Relaxed structures: amorphous SiO2/HfO2 with an oxide layer of 75% Ge and 25% Ho

Each slab has the added oxide between SiO2 below and HfO2 above. Learned potentials melted, quenched and relaxed it. DFT then relaxed only its middle, for up to 12 steps.

A slab (Ge6Hf24Ho2O111Si24), relaxed in r2SCAN:
167
Lattice="10.5 0 0 0 10.5 0 0 0 29" pbc="T T F"
O 3.967 4.629 5.137
O 3.258 1.998 5.372
O 1.226 3.705 5.428
O 4.621 7.228 5.47
Si 2.859 3.557 5.732
O 6.643 5.344 5.8
Si 5.016 5.669 5.884
O 6.356 9.007 6.134
O 9.648 1.973 6.2
O 9.304 4.615 6.18
O 8.404 7.239 6.238
O 3.869 9.921 6.189
Si 10.417 3.417 6.41
Si 4.815 8.59 6.404
O 8.76 9.915 6.361
Si 3.644 0.997 6.619
Si 8.084 5.656 6.565
Si 7.81 8.662 6.766
Si 8.967 0.831 7.149
O 5.014 1.647 7.207
O 2.965 3.715 7.343
O 4.716 5.544 7.462
O 7.546 1.38 7.707
O 2.458 1.23 7.761
O 0.539 3.223 7.929
O 4.599 8.04 7.933
O 2.336 6.853 8.117
O 8.011 5.58 8.193
Si 2.073 2.758 8.295
O 9.85 0.458 8.443
Si 6.07 1.26 8.354
Si 3.93 6.607 8.359
O 7.625 8.585 8.399
O 5.637 10.237 8.723
O 10.43 6.488 8.917
O 0.984 8.976 9.009
Si 1.249 7.398 9.189
Si 8.992 5.956 9.459
Si 6.416 9.012 9.463
O 5.947 2.263 9.604
Si 0.118 10.176 9.607
O 2.45 2.983 9.807
O 4.019 6.036 9.886
O 0.924 0.866 10.332
O 5.475 8.04 10.298
O 8.43 7.157 10.38
O 9.175 4.706 10.477
O 1.902 7.317 10.699
O 7.325 9.507 10.787
O 9.866 9.433 10.85
Si 5.828 2.765 11.133
Si 3.067 6.293 11.168
Si 8.596 8.538 11.213
Si 2.822 3.47 11.287
O 4.417 3.497 11.41
O 6.943 3.875 11.486
O 2.265 4.952 11.525
Si 8.46 4.263 11.877
Ge 1.419 0.961 11.973
O 5.957 1.496 12.104
O 2.806 10.388 12.075
O 2.082 2.514 12.351
O 9.263 2.961 12.444
Ho 5.974 8.186 12.364
O 3.945 6.67 12.562
O 8.245 8.119 12.715
O 8.422 5.465 12.947
O 0.143 0.764 13.152
O 7.97 0.748 13.366
Si 9.278 1.666 13.418
Ge 3.735 0.152 13.524
O 5.066 9.554 13.656
Ge 6.372 1.552 13.865
O 4.477 1.653 14.103
O 2.756 4.825 14.183
Si 3.463 6.282 14.166
Ge 8.138 6.64 14.216
O 6.674 7.669 14.485
O 2.549 7.515 14.614
O 7.004 2.977 14.706
O 2.542 0.018 14.813
O 9.545 2.016 14.994
O 9.614 7.176 14.973
O 4.678 6.14 15.231
O 6.381 0.671 15.508
O 7.521 5.526 15.532
O 0.367 9.406 15.568
O 1.907 2.487 15.669
Ge 2.625 4.089 15.787
Hf 0.639 0.967 15.897
Hf 6.375 9.205 15.876
Si 9.673 8.382 16.046
Hf 2.322 8.762 16.124
O 8.325 9.212 16.162
Ho 3.938 1.236 16.288
Ge 6.04 5.93 16.315
O 4.274 9.341 16.338
Hf 7.915 2.36 16.393
O 4.218 3.571 16.374
O 1.789 5.252 16.743
O 2.046 0.122 17.276
O 9.78 1.256 17.347
O 6.122 7.459 17.277
O 8.684 3.818 17.393
O 10.196 7.867 17.505
O 6.407 2.053 17.801
O 2.782 7.704 17.785
O 5.945 5.084 17.881
O 6.208 9.816 17.908
O 3.321 2.04 18.183
Hf 4.554 8.609 18.355
Hf 4.635 3.544 18.458
Hf 1.736 5.834 18.657
Si 9.097 4.143 18.939
O 0.109 4.706 18.985
O 3.33 4.838 19.087
Hf 2.506 0.732 19.421
Hf 6.348 0.718 19.358
Hf 9.883 1.163 19.403
Hf 6.716 6.461 19.449
Hf 9.998 8.471 19.396
O 0.714 10.081 19.451
O 4.335 10.241 19.483
O 8.299 10.48 19.542
O 8.047 5.109 19.633
O 8.68 2.731 19.755
O 1.177 2.125 19.915
O 1.044 7.404 19.873
O 4.969 7.445 19.87
O 8.143 7.763 19.851
O 5.082 2.351 19.988
O 2.987 1.045 21.575
O 6.484 1.047 21.573
O 9.983 1.045 21.57
O 2.987 6.295 21.573
O 6.48 6.296 21.575
O 9.985 6.294 21.57
O 2.988 3.572 21.766
O 6.482 3.573 21.767
O 9.987 3.57 21.765
O 2.988 8.822 21.766
O 6.483 8.824 21.765
O 9.985 8.822 21.765
Hf 1.237 2.456 22.053
Hf 4.735 2.455 22.057
Hf 8.234 2.456 22.055
Hf 1.236 7.707 22.052
Hf 4.736 7.705 22.056
Hf 8.234 7.707 22.055
Hf 2.987 5.042 23.157
Hf 6.484 5.041 23.159
Hf 9.987 5.042 23.154
Hf 2.988 10.291 23.157
Hf 6.486 10.293 23.157
Hf 9.986 10.294 23.155
O 1.232 1.087 23.527
O 4.739 1.086 23.533
O 8.238 1.086 23.53
O 1.233 6.336 23.524
O 4.735 6.335 23.531
O 8.237 6.333 23.525
O 1.238 3.894 23.581
O 4.734 3.892 23.588
O 8.235 3.892 23.581
O 1.238 9.146 23.578
O 4.736 9.143 23.584
O 8.235 9.144 23.581

A slab (Ge6Hf24Ho2O111Si24), relaxed in r2SCAN:
167
Lattice="10.5 0 0 0 10.5 0 0 0 30" pbc="T T F"
O 2.502 4.258 5.479
O 5.231 5.897 5.701
O 10.445 3.09 5.897
Si 3.899 4.96 6.128
O 7.493 2.953 6.322
O 7.966 6.501 6.357
Si 1.437 3.488 6.492
O 4.702 3.563 6.456
Si 9.06 3.06 6.837
Si 6.396 6.218 6.845
O 0.376 6.528 6.87
O 3.147 6.063 7.101
O 2.119 2.193 7.156
Si 6.14 3.351 7.205
Si 9.309 6.097 7.24
O 9.16 4.525 7.482
O 5.918 7.503 7.7
O 6.425 4.864 7.782
Si 1.668 5.991 7.791
O 9.197 1.808 7.871
O 1.319 4.409 7.851
O 5.834 2.175 8.274
O 5.696 10.062 8.439
O 3.481 0.656 8.52
Si 2.323 1.757 8.708
O 9.209 6.753 8.689
Si 5.029 0.92 8.939
Si 6.169 8.598 8.86
O 7.749 8.847 9.051
O 0.892 1.212 9.23
O 1.892 6.64 9.271
Si 9.854 1.72 9.353
Si 8.97 7.997 9.635
O 2.908 2.782 9.825
O 10.488 8.549 9.844
O 9.715 3.107 10.197
O 9.175 0.599 10.328
O 5.532 8.188 10.296
Si 1.138 7.531 10.426
O 4.993 1.271 10.527
O 7.321 4.001 10.837
Si 3.994 2.484 11.007
O 8.426 7.495 11.054
O 4.761 3.848 11.246
O 2.128 8.496 11.255
Si 8.715 3.485 11.419
O 0.467 6.472 11.452
O 5.928 6.009 11.687
Si 5.59 7.547 11.793
Si 6.12 4.435 11.878
Si 9.19 0.652 11.951
O 8.398 2.082 12.296
O 3.299 2.061 12.379
O 9.35 4.611 12.398
Si 8.267 8.179 12.505
O 8.626 9.756 12.508
O 4.216 7.787 12.569
O 0.091 0.851 12.722
Si 2.841 8.583 12.709
Si 10.168 5.967 12.764
O 6.694 8.171 12.815
O 3.092 10.098 13.16
O 6.505 3.956 13.347
O 9.202 7.165 13.385
Si 3.124 1.126 13.658
O 0.735 5.567 13.904
O 1.984 7.857 13.868
Si 0.23 1.377 14.279
O 1.808 1.598 14.427
O 9.891 2.667 14.627
Ho 7.816 2.912 14.677
Si 1.874 6.449 14.659
O 4.307 1.357 14.764
O 3.237 5.664 14.914
O 10.248 0.136 15.248
O 7.278 0.96 15.202
O 6.66 8.68 15.564
O 6.396 5.509 16.039
O 1.281 6.771 16.17
Ge 6.859 10.286 16.326
O 9.276 5.361 16.386
Ge 4.106 1.457 16.492
Ge 6.351 7.256 16.458
Ho 3.824 5.145 16.851
O 2.419 1.487 17.008
O 7.919 3.268 17.004
Ge 10.119 10.429 16.952
O 5.247 0.163 17.075
O 4.7 3.015 17.146
Ge 0.346 5.625 17.099
Ge 7.716 5.034 17.203
O 1.569 4.338 17.291
O 4.852 7.279 17.32
O 8.399 9.849 17.333
O 0.865 9.306 17.392
O 7.613 6.941 17.707
O 10.116 1.46 17.931
Hf 1.399 2.529 18.386
O 0.007 6.581 18.574
O 6.949 4.576 18.863
O 6.615 1.76 19.032
Hf 8.416 2.776 18.998
O 10.153 3.89 18.99
O 3.664 4.582 18.998
O 2.99 7.068 18.992
O 6.548 9.205 19.044
O 3.128 9.639 19.04
Hf 1.405 8.34 19.09
Hf 4.651 8.277 19.178
Hf 8.347 8.263 19.162
O 3.168 2.037 19.329
Hf 4.92 2.917 19.315
O 10.042 9.221 19.407
O 1.121 1.305 20.173
O 5.147 6.649 20.334
O 8.428 6.596 20.322
O 8.557 1.257 20.376
Hf 10.299 5.332 20.431
Hf 6.622 0.253 20.503
Hf 3.084 0.427 20.606
Hf 3.072 5.648 20.551
Hf 6.756 5.497 20.73
O 1.284 6.671 20.677
Hf 10.155 0.161 20.766
O 4.932 1.306 20.772
O 8.394 4.022 20.924
O 1.515 4.195 20.904
O 5.139 4.088 20.99
O 4.869 9.342 20.965
O 8.229 9.318 21.006
O 1.487 9.408 20.991
O 3.178 2.262 22.572
O 6.68 2.264 22.571
O 10.181 2.262 22.572
O 3.179 7.512 22.575
O 6.683 7.513 22.574
O 10.182 7.512 22.574
O 3.185 4.788 22.768
O 6.686 4.791 22.766
O 10.187 4.789 22.768
O 3.184 10.038 22.768
O 6.685 10.039 22.765
O 10.185 10.038 22.768
Hf 1.435 3.674 23.058
Hf 4.935 3.675 23.055
Hf 8.435 3.676 23.056
Hf 1.434 8.924 23.059
Hf 4.934 8.926 23.057
Hf 8.434 8.925 23.058
Hf 3.185 1.011 24.156
Hf 6.686 1.012 24.154
Hf 10.185 1.011 24.156
Hf 3.187 6.259 24.158
Hf 6.686 6.26 24.157
Hf 10.187 6.26 24.158
O 1.431 2.304 24.531
O 4.932 2.305 24.527
O 8.432 2.305 24.527
O 1.432 7.554 24.533
O 4.933 7.555 24.53
O 8.435 7.555 24.531
O 1.438 5.112 24.583
O 4.938 5.114 24.582
O 8.436 5.114 24.581
O 1.435 10.363 24.582
O 4.936 10.364 24.581
O 8.435 10.363 24.581

A slab (Ge6Hf24Ho2O111Si24), relaxed in r2SCAN:
167
Lattice="10.5 0 0 0 10.5 0 0 0 29" pbc="T T F"
O 4.016 4.548 5.257
O 9.2 5.596 5.329
O 5.059 8.904 5.338
O 1.372 5.433 5.376
O 3.246 7.139 5.436
O 6.581 5.103 5.463
O 7.426 7.683 5.502
O 5.934 2.507 5.621
O 7.062 10.428 5.575
O 8.515 2.015 5.724
O 2.529 9.743 5.715
Si 2.9 5.617 5.844
O 0.161 3.307 5.897
Si 5.436 4.038 5.928
Si 7.759 6.128 5.911
O 0.315 0.647 6.027
Si 0.003 4.905 6.05
Si 3.629 8.592 6.008
Si 6.535 8.962 6.004
Si 7.073 1.446 6.154
Si 9.963 1.967 6.427
Si 1.467 10.311 6.8
O 5.168 4.098 7.544
O 2.956 5.472 7.47
O 7.894 6.068 7.522
O 0.84 8.974 7.518
O 10.377 5.223 7.649
O 3.792 8.636 7.644
O 6.391 8.9 7.643
O 7.075 1.338 7.773
O 2.117 0.875 7.874
O 9.82 1.981 8.047
O 5.305 6.587 8.003
Si 4.356 5.309 8.268
O 4.625 1.343 8.352
Si 5.158 8.145 8.385
Si 9.157 5.873 8.502
O 9.678 7.381 8.531
Si 10.332 8.759 8.773
O 9.058 9.757 8.981
Si 3.208 1.032 9.057
Si 6.077 1.427 9.052
O 8.371 3.452 9.46
Si 9.548 2.337 9.58
O 4.12 4.822 9.784
O 6.636 0.161 9.93
O 3.474 10.205 9.91
O 5.032 8.208 9.998
O 5.827 2.632 10.138
O 8.987 5.7 10.104
O 0.763 8.779 10.069
O 2.776 2.111 10.194
Si 8.203 10.315 10.242
O 0.352 2.773 10.424
O 8.911 1.219 10.546
Si 8.047 4.522 10.642
Si 5.236 4.056 10.672
O 6.528 5.035 10.657
Si 4.133 9.173 10.944
Si 1.518 1.987 11.252
O 1.231 0.385 11.484
Si 1.338 9.259 11.474
O 8.291 9.39 11.571
O 2.805 8.579 11.678
O 8.432 3.928 12.061
O 5.019 9.77 12.149
O 4.668 3.963 12.177
O 0.425 8.591 12.635
O 1.767 2.605 12.716
Ge 9.229 8.805 12.914
O 8.441 7.286 13.271
Si 8.159 3.453 13.573
O 8.669 1.939 13.689
Si 4.997 3.536 13.692
Hf 4.649 -0.001 13.905
O 4.37 2.043 13.888
O 6.575 3.569 13.96
O 2.692 0.087 14.151
O 9.407 9.909 14.296
O 8.936 4.546 14.482
Hf 2.261 1.938 14.551
O 6.545 0.48 14.698
Ge 8.71 6.281 14.686
O 4.153 4.444 14.751
Ge 8.316 0.677 14.901
O 10.348 6.727 15.21
O 4.768 9.376 15.575
O 0.822 1.124 15.754
O 1.044 3.811 15.928
O 2.266 6.281 15.907
O 7.585 6.526 15.928
Ge 3.736 5.368 16.173
Ge 0.698 5.519 16.183
O 8.566 1.676 16.307
O 7.874 9.594 16.327
O 3.217 2.055 16.409
Ge 6.188 9.993 16.364
Ho 0.838 9.55 16.495
O 4.803 6.592 16.722
Hf 1.003 2.292 17.389
O 6.013 0.945 17.478
O 3.408 4.327 17.612
Ho 8.006 7.675 17.625
O 10.383 5.712 17.725
O 2.724 9.407 17.725
O 6.175 3.526 17.905
O 9.921 8.633 17.85
O 5.987 8.841 17.915
Hf 7.839 2.303 17.991
Hf 4.35 2.381 18.047
O 9.737 3.114 18.141
O 0.334 0.519 18.169
Hf 4.04 7.785 18.174
O 2.405 6.804 18.717
O 2.412 1.876 18.826
O 7.924 5.972 19.046
O 8.013 0.785 19.238
Hf 9.664 4.755 19.313
Hf 6.261 4.911 19.45
O 4.8 6.267 19.425
Hf 9.711 9.885 19.392
Hf 6.212 10.2 19.44
O 4.591 0.947 19.523
Hf 2.889 5.109 19.478
Hf 2.69 10.433 19.469
O 7.948 3.581 19.901
O 4.475 3.688 19.9
O 1.072 4.163 19.852
O 7.929 8.867 19.888
O 4.355 8.994 19.904
O 1.043 9.269 20.033
O 2.746 4.927 21.56
O 6.248 4.928 21.559
O 9.746 4.927 21.559
O 2.745 10.18 21.572
O 6.247 10.178 21.57
O 9.744 10.179 21.575
O 2.746 2.399 21.759
O 6.243 2.4 21.76
O 9.744 2.4 21.761
O 2.746 7.653 21.764
O 6.244 7.652 21.763
O 9.746 7.652 21.765
Hf 0.996 3.514 22.041
Hf 4.495 3.513 22.043
Hf 7.994 3.514 22.042
Hf 0.996 8.767 22.056
Hf 4.496 8.765 22.054
Hf 7.995 8.766 22.055
Hf 2.745 6.175 23.146
Hf 6.244 6.175 23.146
Hf 9.745 6.174 23.146
Hf 2.745 0.93 23.154
Hf 6.245 0.928 23.153
Hf 9.744 0.932 23.155
O 0.995 4.879 23.516
O 4.496 4.879 23.517
O 7.998 4.88 23.516
O 0.996 10.133 23.531
O 4.499 10.131 23.528
O 7.993 10.133 23.53
O 0.995 2.075 23.571
O 4.493 2.073 23.574
O 7.993 2.075 23.572
O 0.995 7.319 23.575
O 4.494 7.319 23.576
O 7.993 7.32 23.575

A slab (Ge6Hf24Ho2O111Si24), relaxed in r2SCAN:
167
Lattice="10.5 0 0 0 10.5 0 0 0 29" pbc="T T F"
O 6.726 3.791 5.04
O 4.233 2.712 5.109
O 1.91 1.123 5.499
O 9.252 4.657 5.536
Si 5.255 3.833 5.725
O 4.84 5.424 5.703
O 0.233 6.815 5.853
O 0.331 9.541 5.875
Si 3.357 1.663 6.026
Si 7.985 3.82 6.067
O 4.16 0.255 6.253
O 8.543 8.26 6.328
O 8.288 2.269 6.386
Si 10.364 5.351 6.491
Si 10.164 8.204 6.488
Si 1.011 0.326 6.601
O 1.026 4.237 6.634
O 6.202 9.382 6.727
O 4.175 7.852 6.859
Si 4.406 6.244 7.069
Si 4.647 9.438 7.107
O 10.489 1.35 7.306
O 2.946 2.609 7.307
O 5.408 3.419 7.321
Si 7.622 9.087 7.381
O 7.623 4.59 7.458
O 3.037 5.492 7.46
Si 8.918 1.454 7.624
Si 2.288 4.052 7.635
O 8.337 10.475 7.718
O 1.908 10.267 7.825
O 9.9 5.67 8.023
O 10.433 8.205 8.102
Si 6.268 4.406 8.311
O 5.475 5.844 8.278
O 4.267 9.809 8.648
O 7.386 8.302 8.766
O 8.599 2.178 9.022
Si 10.288 6.881 9.029
O 2.09 4.132 9.239
Si 2.797 10.343 9.178
O 6.52 3.639 9.714
O 3.227 1.274 9.809
O 1.18 6.554 9.791
Si 2.276 5.427 10.222
O 9.131 7.079 10.175
Si 7.729 2.68 10.28
O 3.751 6.151 10.331
Si 7.669 7.8 10.25
O 1.853 9.658 10.381
O 6.47 6.779 10.65
O 9.695 0.2 10.889
O 7.296 1.292 11.041
Si 4.935 6.856 11.195
O 7.652 9.084 11.247
O 8.584 3.607 11.282
O 4.619 8.45 11.346
Si 3.203 1.572 11.398
Ge 0.793 0.004 11.556
Si 8.218 0.062 11.594
O 1.979 4.773 11.638
O 1.609 1.516 11.844
O 3.948 2.821 11.97
O 3.88 0.314 12.278
Si 4.12 9.269 12.634
O 4.935 6.245 12.7
Si 8.786 4.253 12.755
O 10.245 4.918 12.869
O 7.712 5.459 13.037
Si 1.337 4.82 13.088
O 2.729 8.591 13.14
O 8.303 0.169 13.223
O 0.446 9.886 13.195
Ge 6.096 5.434 13.706
O 1.854 6.184 13.776
O 8.662 3.113 13.876
O 5.206 9.161 13.878
Ho 3.968 2.627 14.089
O 1.903 3.665 14.067
O 5.565 3.919 14.196
Si 2.196 7.624 14.313
Ge 9.667 10.419 14.271
O 5.349 1.318 15.186
O 6.186 6.417 15.249
O 0.941 8.083 15.179
O 3.505 7.546 15.344
O 10.043 1.233 15.402
Ge 4.498 9.101 15.464
O 3.145 10.134 15.617
O 9.201 9.476 15.727
Hf 9.098 3.087 15.778
O 10.428 4.457 15.888
O 3.49 4.962 16.035
O 2.585 2.2 16.179
Hf 1.817 3.983 16.226
O 7.577 4.168 16.351
Ge 7.384 5.847 16.453
Ge 5.939 1.764 16.706
O 8.801 6.753 16.678
Hf 10.302 7.978 16.749
O 7.675 1.461 16.792
Hf 4.372 6.415 16.9
O 5.129 8.557 17.025
Hf 9.334 0.427 17.317
Hf 2.725 0.578 17.272
O 0.883 10.305 17.509
O 4.808 0.693 17.742
O 10.05 2.258 17.817
O 5.507 3.07 17.79
O 6.193 5.981 17.754
O 1.175 7.514 18.103
O 1.643 4.176 18.235
O 9.5 9.149 18.381
O 3.787 6.192 18.748
O 2.982 9.623 18.942
O 7.1 9.795 18.934
O 2.684 1.945 19.047
Hf 5.11 9.547 19.039
Hf 4.59 2.412 19.425
Hf 0.754 2.62 19.416
Hf 1.033 9.369 19.45
Ho 1.548 5.903 19.527
Hf 5.844 6.052 19.739
O 7.668 6.972 19.678
Hf 8.304 8.697 20.011
O 0.141 0.632 20.08
O 5.12 0.69 20.235
O 5.132 4.193 20.218
O 0.118 4.261 20.24
O 5.165 7.856 20.2
O 10.422 7.841 20.284
O 1.347 2.444 21.84
O 6.597 2.446 21.84
O 1.344 5.934 21.842
O 6.596 5.937 21.842
O 1.343 9.435 21.838
O 6.592 9.44 21.836
O 4.069 2.437 22.04
O 9.318 2.438 22.034
O 4.067 5.934 22.041
O 9.317 5.937 22.038
O 4.064 9.433 22.034
O 9.316 9.438 22.028
Hf 5.178 0.684 22.322
Hf 10.43 0.688 22.32
Hf 5.184 4.186 22.328
Hf 10.433 4.187 22.324
Hf 5.178 7.684 22.324
Hf 10.43 7.687 22.321
Hf 2.594 2.434 23.427
Hf 7.845 2.436 23.424
Hf 2.593 5.932 23.429
Hf 7.845 5.937 23.427
Hf 2.592 9.431 23.425
Hf 7.844 9.437 23.42
O 1.296 0.688 23.794
O 3.737 0.679 23.847
O 6.547 0.69 23.793
O 8.989 0.684 23.845
O 1.3 4.187 23.802
O 6.551 4.19 23.803
O 8.992 4.185 23.848
O 1.296 7.684 23.797
O 6.548 7.691 23.795
O 8.989 7.69 23.846
O 3.742 4.182 23.854
O 3.738 7.684 23.852

A slab (Ge6Hf24Ho2O111Si24), relaxed in r2SCAN:
167
Lattice="10.5 0 0 0 10.5 0 0 0 30" pbc="T T F"
O 2.177 1.953 5.412
O 4.917 3.121 5.674
O 10.025 1.533 5.83
O 7.594 2.522 5.926
O 1.139 9.95 5.932
O 7.888 10.375 6.059
Si 1.027 1.058 6.19
Si 3.613 2.255 6.185
O 4.228 0.771 6.359
Si 8.544 1.323 6.475
Si 6.32 3.353 6.511
O 6.665 4.953 6.518
O 7.317 7.693 6.456
O 0.892 7.412 6.671
O 9.104 5.886 6.792
O 3.289 8.769 6.81
O 0.946 4.78 7.013
Si 1.653 8.799 6.979
Si 7.544 6.204 7.099
Si 7.343 9.203 7.059
Si 0.102 6.146 7.32
Si 4.272 9.977 7.329
O 3.107 3.1 7.485
O 5.803 9.532 7.451
O 1.308 1.248 7.796
O 6.145 2.661 7.989
Si 2.081 4.221 8.02
O 8.712 1.345 8.119
O 8.376 9.32 8.339
O 3.034 5.487 8.376
O 1.35 9.315 8.521
O 3.615 0.023 8.713
O 7.179 6.339 8.678
Si 2.012 0.276 8.907
O 10.498 6.438 8.9
Si 8.544 0.18 9.243
O 1.213 3.785 9.356
O 2.676 7.702 9.39
Si 6.354 2.079 9.512
O 7.031 0.611 9.718
Si 3.362 6.27 9.725
Si 1.159 7.14 9.894
O 4.899 6.135 10.071
O 4.907 2.028 10.209
Si 6.484 6.557 10.152
O 7.298 3.096 10.379
O 1.864 0.216 10.502
O 9.557 0.211 10.473
O 2.029 5.935 10.703
O 6.483 8.018 10.858
O 0.529 8.275 10.851
Si 1.376 3.604 10.979
O 2.949 3.427 11.111
O 7.218 5.552 11.19
O 0.434 2.297 11.268
Si 1.543 9.418 11.459
Si 4.296 2.694 11.559
Si 6.899 4.041 11.637
Si 10.196 0.985 11.758
O 5.342 3.868 11.997
O 2.747 8.633 12.116
O 0.898 4.453 12.303
Si 6.238 8.33 12.485
O 0.636 10.32 12.515
O 4.003 1.711 12.745
O 9.146 1.235 12.946
O 5.929 9.819 12.923
O 7.732 3.666 12.978
O 4.947 7.413 13.011
O 7.626 7.721 13.132
O 9.957 6.273 13.261
Si 0.866 5.525 13.475
Ge 3.443 8.034 13.679
O 2.084 6.618 13.891
Ge 8.324 2.385 13.954
Si 8.918 7.326 13.974
Ho 4.788 0.615 14.278
O 3.073 9.658 14.419
O 9.838 8.584 14.457
O 7.172 1.272 14.74
O 1.172 1.806 14.83
Ho 0.933 10.2 14.78
O 1.067 4.713 14.948
O 9.223 3.123 15.219
O 8.532 6.683 15.433
O 3.838 7.474 15.479
Ge 0.431 3.105 15.631
O 5.916 9.634 15.855
Ge 7.354 0.113 16.088
O 4.735 1.917 16.142
Hf 2.166 6.362 16.113
O 1.205 8.353 16.111
O 8.691 9.662 16.528
Hf 9.632 7.853 16.586
O 6.869 4.156 16.812
Hf 4.659 8.574 16.984
O 3.32 5.13 17.083
O 0.41 6.018 17.146
O 0.645 0.192 17.218
O 0.431 3.122 17.387
O 3.271 10.031 17.45
O 7.209 1.151 17.507
Hf 5.782 2.682 17.488
Ge 1.604 9.25 17.663
O 2.741 7.626 17.969
O 5.579 7.135 18.05
O 8.332 7.308 18.085
Hf 7.116 5.552 18.162
O 0.264 8.191 18.51
Hf 0.181 4.709 18.637
O 5.534 9.711 18.727
O 5.267 4.341 18.821
Ge 3.644 4.989 18.802
O 8.761 4.73 18.853
Hf 0.227 0.972 19.086
Hf 3.742 0.268 19.431
Hf 7.424 0.321 19.438
O 5.413 1.721 19.421
O 2.099 4.478 19.396
O 2.111 1.767 19.474
O 8.96 1.923 19.493
O 1.727 9.789 19.511
O 9.301 9.946 19.48
Hf 9.059 7.915 19.838
Hf 2.044 7.753 19.915
Hf 5.599 7.922 19.977
O 3.779 6.319 20.056
O 7.067 6.313 20.161
O 0.257 6.427 20.169
O 7.297 8.929 20.341
O 3.795 8.882 20.353
O 0.187 3.736 20.859
O 7.232 3.647 21.1
O 3.787 3.662 21.127
O 3.762 1.118 21.299
O 7.221 1.117 21.275
O 0.257 1.198 21.272
Hf 2.004 2.694 21.363
Hf 5.499 2.677 21.461
Hf 8.981 2.694 21.461
O 1.977 7.124 21.891
O 5.479 7.123 21.886
O 8.991 7.12 21.89
Hf 0.249 5.586 22.09
Hf 3.749 5.59 22.088
Hf 7.254 5.587 22.088
O 1.998 4.601 22.587
O 5.499 4.604 22.585
O 8.998 4.597 22.595
O 1.982 9.694 22.568
O 5.487 9.696 22.556
O 8.982 9.69 22.571
Hf 0.228 0.293 23.115
Hf 3.729 0.295 23.105
Hf 7.23 0.295 23.116
O 1.988 1.631 23.27
O 5.486 1.631 23.272
O 8.989 1.627 23.288
Hf 1.985 8.026 23.697
Hf 5.485 8.031 23.691
Hf 8.988 8.023 23.698
O 0.239 6.772 23.835
O 3.738 6.776 23.829
O 7.239 6.778 23.826
O 0.234 9.213 24.416
O 3.741 9.217 24.408
O 7.228 9.216 24.417
